Relaxed surfaces of Hg4TeS3 (Pmn21)

Miller indices refer to the conventional cell with roughly a = 8.7 Å, b = 7.5 Å, c = 7.1 Å. A slab's termination, or an adsorbate's site, needn't be the most stable one. Unless it was free, the lattice is the bulk crystal's, which may come from another functional.

A (101) slab (32 Hg, 24 S and 8 Te atoms), relaxed in r2SCAN+rVV10 with the first 20 atoms held:
64
Lattice="11.0464 0 0 0 14.7903 0 0 0 25.0973" pbc="T T F"
Hg 0.014 1.104 11.025
Hg 5.537 6.291 11.025
Hg 0.014 8.499 11.025
Hg 5.537 13.686 11.025
S 2.049 2.474 11.854
S 7.572 4.922 11.854
S 2.049 9.869 11.854
S 7.572 12.317 11.854
Hg 6.9 2.544 12.549
Hg 1.377 4.851 12.549
Hg 6.9 9.939 12.549
Hg 1.377 12.246 12.549
Te 9.272 1.214 13.2
Te 3.749 6.181 13.2
Te 9.272 8.609 13.2
Te 3.749 13.576 13.2
Hg 3.161 1.427 13.916
Hg 8.684 5.968 13.916
Hg 3.161 8.822 13.916
Hg 8.684 13.364 13.916
Te 2.606 1.041 7.468
Te 8.129 6.355 7.468
Te 3.153 8.36 7.603
Te 8.676 13.826 7.603
Hg 11.037 0.368 7.655
Hg 5.513 7.028 7.655
Hg 8.22 8.632 9.124
S 10.223 10.004 9.107
S 4.7 12.181 9.107
Hg 2.697 13.554 9.124
Hg 7.806 1.121 9.225
S 9.892 2.535 9.166
S 4.369 4.86 9.166
Hg 2.283 6.274 9.225
Hg 3.365 2.584 9.683
Hg 8.888 4.812 9.683
Hg 3.667 10.01 9.878
Hg 9.19 12.176 9.878
S 5.76 1.367 10.527
S 0.237 6.028 10.527
S 6.077 8.711 10.483
S 0.554 13.474 10.483
S 5.24 2.821 14.487
S 10.764 4.574 14.487
S 5.334 10.099 14.644
S 10.857 12.087 14.644
Hg 6.511 8.259 15.649
Hg 0.988 13.926 15.649
Hg 10.375 9.219 15.719
Hg 4.851 12.966 15.719
Hg 10.319 2.077 15.81
Hg 4.796 5.318 15.81
S 1.685 1.385 16.038
S 7.208 6.011 16.038
Hg 6.889 2.362 16.118
Hg 1.366 5.033 16.118
S 1.699 8.54 16.062
S 7.222 13.645 16.062
Hg 2.384 10.655 16.776
Hg 7.908 11.53 16.776
S 8.549 9.399 17.391
S 3.026 12.786 17.391
S 8.677 2.285 17.568
S 3.153 5.11 17.568

A (102) slab (32 Hg, 24 S and 8 Te atoms), relaxed in r2SCAN+rVV10 with the first 24 atoms held:
64
Lattice="7.3951 0 0 0 18.4525 0 0 0 26.4793" pbc="T T F"
Hg 1.104 5.288 11.018
S 2.474 7.477 11.213
Hg 5.968 14.425 11.236
S 4.922 16.768 11.24
S 1.338 0.273 11.996
Te 6.181 9.497 12.001
Hg 4.851 7.038 12.075
Hg 2.544 16.474 12.16
Hg 6.291 0.008 12.64
S 4.922 2.197 12.835
Hg 1.427 9.145 12.858
S 2.474 11.488 12.862
Te 1.214 4.218 13.623
S 6.057 13.446 13.618
Hg 2.544 1.759 13.696
Hg 4.851 11.194 13.782
Hg 1.104 13.181 14.262
Hg 5.968 3.865 14.48
S 4.922 6.208 14.484
S 2.474 15.37 14.457
S 1.338 8.166 15.24
Te 6.181 17.391 15.244
Hg 4.851 14.932 15.318
Hg 2.544 5.914 15.404
Te 1.23 6.976 6.746
S 5.938 16.115 6.989
S 4.845 8.913 7.81
S 2.476 18.155 7.81
Hg 0.741 16.476 8.037
Hg 2.088 4.909 8.068
Hg 5.29 14.228 8.183
Te 6.162 1.684 8.328
Hg 6.344 7.035 8.33
S 1.283 10.81 8.529
Hg 2.571 8.638 8.885
Hg 4.727 17.785 8.885
Hg 6.343 10.332 9.263
Hg 1.194 1.094 9.528
S 2.529 3.409 9.83
S 4.841 12.559 9.754
S 6.068 5.519 10.345
Te 1.227 14.771 10.323
Hg 2.181 12.064 10.426
Hg 5.147 3.005 10.457
S 4.803 9.885 15.951
S 2.533 0.937 16.103
Hg 6.412 7.689 16.067
Hg 1.375 17.055 16.073
S 6.153 2.536 16.739
Te 0.879 11.97 16.857
Hg 1.131 3.016 17.083
Hg 5.126 11.948 17.07
Hg 2.396 9.678 17.232
Hg 4.522 0.167 17.377
S 2.621 4.793 17.744
Hg 5.241 4.532 17.808
S 4.804 14.158 17.79
Hg 2.157 14.081 17.867
S 1.964 16.435 18.558
Te 5.963 6.943 18.753
Hg 1.232 7.042 18.914
Hg 7.165 17.095 19.073
S 3.063 8.508 19.252
S 5.144 18.055 19.618

A (113) slab (40 Hg, 30 S and 10 Te atoms), relaxed in r2SCAN+rVV10 with the first 28 atoms held:
80
Lattice="11.2921 0 0 3.237 18.1741 0 0 0 24.9005" pbc="T T F"
Te 5.638 7.08 10.736
Hg 4.811 9.752 10.705
Hg 12.188 8.309 10.971
S 9.72 15.751 10.953
Hg 11.336 17.733 11.168
S 1.584 5.835 11.3
Te 5.667 14.475 11.444
Hg 7.396 16.673 11.529
S 8.944 4.587 11.773
Hg 8.207 7.037 11.841
S 12.892 13.215 12.014
Hg 3.098 15.292 12.189
S 4.862 3.215 12.396
Hg 3.909 5.597 12.361
Hg 10.409 13.779 12.484
S 8.81 11.808 12.554
Te 0.795 1.924 12.893
Hg 11.26 4.596 12.862
Hg 7.345 3.153 13.128
S 4.877 10.595 13.11
Hg 6.493 12.577 13.325
S 8.033 0.679 13.457
Te 12.116 9.319 13.601
Hg 2.553 11.518 13.686
S 7.338 17.605 13.93
Hg 3.364 1.882 13.998
S 8.049 8.059 14.171
Hg 9.547 10.136 14.346
Te 11.946 6.502 6.745
S 7.144 14.8 7.366
S 8.103 5.172 7.539
S 3.217 13.496 7.865
Hg 1.819 8.449 7.991
S 3.893 3.915 8.21
Te 10.404 12.09 8.208
S 11.288 2.858 8.387
Hg 9.598 6.886 8.383
Hg 6.666 16.803 8.443
Hg 5.869 5.303 8.475
Hg 1.612 4.791 8.924
Hg 5.59 13.133 8.855
Hg 9.161 14.421 8.865
S 6.376 10.799 8.999
Hg 2.805 15.491 8.976
Te 7.304 1.194 9.052
Hg 8.971 3.405 9.319
Hg 12.752 12.458 9.554
S 2.445 9.963 9.707
Hg 4.994 2.393 9.902
S 3.159 0.354 9.996
Hg 8.629 10.96 10.092
Hg 0.693 1.468 10.204
S 9.715 8.45 10.265
S 13.818 17.225 10.518
S 3.564 16.376 14.496
Hg 10.26 0.531 14.589
S 4.024 6.702 14.683
Hg 6.46 15.653 14.947
Hg 5.689 8.901 14.973
Te 10.782 15.103 15.001
S 11.317 5.67 15.239
Hg 8.75 5.967 15.298
Hg 9.601 17.686 15.287
Hg 2.718 14.448 15.528
Hg 1.971 7.655 15.723
Hg 4.651 4.57 15.82
S 6.414 13.453 15.759
Te 7.307 3.834 15.98
Hg 9.136 13.261 15.985
Hg 0.721 3.515 16.172
S 13.261 12.315 16.187
S 3.1 2.722 16.388
S 8.922 10.928 16.739
S 10.905 1.31 16.927
Hg 3.705 10.88 17.056
Hg 8.58 1.075 17.33
Hg 11.002 9.977 17.3
S 6.331 0.512 17.51
Te 5.682 9.3 17.647
S 1.612 8.789 17.867

A (120) slab (32 Hg, 24 S and 8 Te atoms), relaxed in r2SCAN+rVV10:
64
Lattice="7.0142 0 0 0 18.6006 0 0 0 27.0721" pbc="T T F"
S 6.295 16.191 7.037
S 2.792 0.04 7.266
S 6.281 4.931 7.824
Hg 3.982 16.512 7.773
Te 2.735 7.608 7.863
Hg 0.483 18.14 7.943
Te 6.343 12.029 8.214
Hg 3.917 5.231 8.546
Hg 0.256 6.961 8.897
Hg 0.068 14.607 8.888
S 2.715 14.726 9.071
Hg 3.782 1.176 9.276
Hg 3.88 12.499 9.258
Hg 0.229 3.378 9.55
S 6.304 0.991 9.636
S 2.784 3.449 9.91
Hg 3.758 8.493 10.275
Hg 0.164 10.765 10.509
S 6.277 8.353 10.72
S 2.754 10.833 10.768
S 6.234 15.637 11.144
Hg 3.642 15.694 11.338
Te 2.752 18.295 11.563
Hg 6.971 18.029 11.694
Te 6.293 4.454 12.053
S 2.8 6.829 12.214
Hg 3.504 4.301 12.31
Hg 0.347 6.98 12.781
S 6.264 11.737 12.771
Hg 3.699 11.833 12.988
Hg 0.138 14.147 12.999
S 2.72 14.2 13.178
S 6.227 0.486 13.895
Hg 3.646 0.539 14.073
Hg 0.192 2.852 14.084
S 2.757 2.949 14.301
Hg 3.855 7.705 14.291
Hg 7.011 10.385 14.762
S 6.307 7.856 14.858
Te 2.786 10.232 15.019
Hg 3.464 15.258 15.378
Te 6.259 14.991 15.509
Hg 0.135 17.592 15.734
S 2.727 17.649 15.928
S 6.261 3.852 16.304
S 2.77 6.332 16.352
Hg 3.671 3.92 16.564
Hg 0.251 6.192 16.797
S 6.291 11.236 17.162
S 2.797 13.694 17.436
Hg 3.737 11.307 17.522
Hg 0.373 2.186 17.814
Hg 0.275 13.51 17.796
S 6.222 18.561 18.001
Hg 3.575 0.078 18.184
Hg 3.763 7.724 18.175
Hg 0.41 9.455 18.526
Te 2.836 2.656 18.858
Hg 3.99 15.147 19.129
Te 6.242 7.078 19.209
S 2.774 9.754 19.248
Hg 0.475 16.774 19.299
S 6.299 14.646 19.806
S 2.788 17.095 20.035

A (120) slab (48 Hg, 36 S and 12 Te atoms), relaxed in r2SCAN+rVV10:
96
Lattice="7.0142 0 0 0 18.6006 0 0 0 33.8576" pbc="T T F"
S 6.3 16.291 7.065
S 2.794 18.568 7.23
S 6.309 4.868 7.789
Hg 3.978 16.425 7.847
Te 2.796 7.672 7.876
Hg 0.501 18.239 8.053
Te 6.364 12.006 8.288
Hg 3.943 5.267 8.449
Hg 0.29 6.931 8.745
Hg 0.084 14.62 8.771
Hg 3.874 1.157 9.131
S 2.703 14.715 9.158
Hg 3.894 12.514 9.292
Hg 0.178 3.425 9.667
S 6.308 1.002 9.752
S 2.789 3.432 9.754
Hg 3.701 8.355 10.422
S 6.294 8.406 10.527
Hg 0.193 10.881 10.661
S 2.786 10.79 10.773
S 6.247 15.571 11.148
Hg 3.683 15.735 11.457
Te 2.749 18.317 11.49
Hg 7.01 17.889 11.803
Hg 3.505 4.22 12.085
Te 6.305 4.492 12.12
S 2.833 6.803 12.319
Hg 0.321 7.137 12.493
S 6.298 11.696 12.925
Hg 3.725 11.775 12.954
Hg 0.148 14.115 13.042
S 2.737 14.147 13.19
S 6.25 0.468 13.921
Hg 3.666 0.55 13.989
Hg 0.238 2.794 14.085
S 2.791 2.964 14.169
Hg 3.786 7.68 14.488
S 6.318 7.877 14.683
Hg 6.983 10.368 15.028
Te 2.781 10.255 15.055
Hg 3.449 15.047 15.456
Te 6.266 15.175 15.476
S 2.795 17.562 15.796
Hg 0.264 17.77 15.893
S 6.302 3.854 16.29
Hg 3.756 4.049 16.328
Hg 0.24 6.206 16.425
S 2.791 6.382 16.524
S 6.298 11.244 17.334
Hg 3.747 11.419 17.433
Hg 0.249 13.576 17.53
S 2.795 13.772 17.568
Hg 3.771 18.456 17.964
S 6.303 0.064 18.061
Te 2.759 2.45 18.382
Hg 6.956 2.578 18.402
Hg 3.475 7.258 18.83
Te 6.288 7.371 18.803
S 2.811 9.749 19.175
Hg 0.279 9.945 19.369
S 6.298 14.662 19.689
Hg 3.745 14.832 19.773
Hg 0.159 17.076 19.869
S 2.743 17.158 19.936
S 6.244 3.478 20.667
Hg 3.655 3.511 20.815
Hg 0.218 5.851 20.904
S 2.791 5.929 20.932
Hg 3.828 10.489 21.365
S 6.34 10.823 21.539
Te 2.798 13.134 21.738
Hg 7.012 13.406 21.773
Hg 3.503 18.337 22.055
Hg 0.176 1.891 22.401
Te 6.256 17.909 22.367
S 2.739 2.054 22.71
S 6.293 6.835 23.085
Hg 3.7 6.744 23.197
S 2.787 9.219 23.33
Hg 0.194 9.271 23.436
S 6.296 14.193 24.104
S 2.801 16.624 24.105
Hg 3.685 14.2 24.19
Hg 0.387 5.112 24.566
S 6.21 2.911 24.7
Hg 0.367 16.469 24.727
Hg 3.591 3.006 25.086
Hg 3.797 10.694 25.113
Hg 0.436 12.359 25.408
Te 2.857 5.619 25.569
Hg 4.008 17.987 25.805
Hg 0.471 1.2 26.011
Te 6.303 9.954 25.982
S 2.802 12.757 26.069
S 6.301 17.658 26.627
S 2.793 1.335 26.793
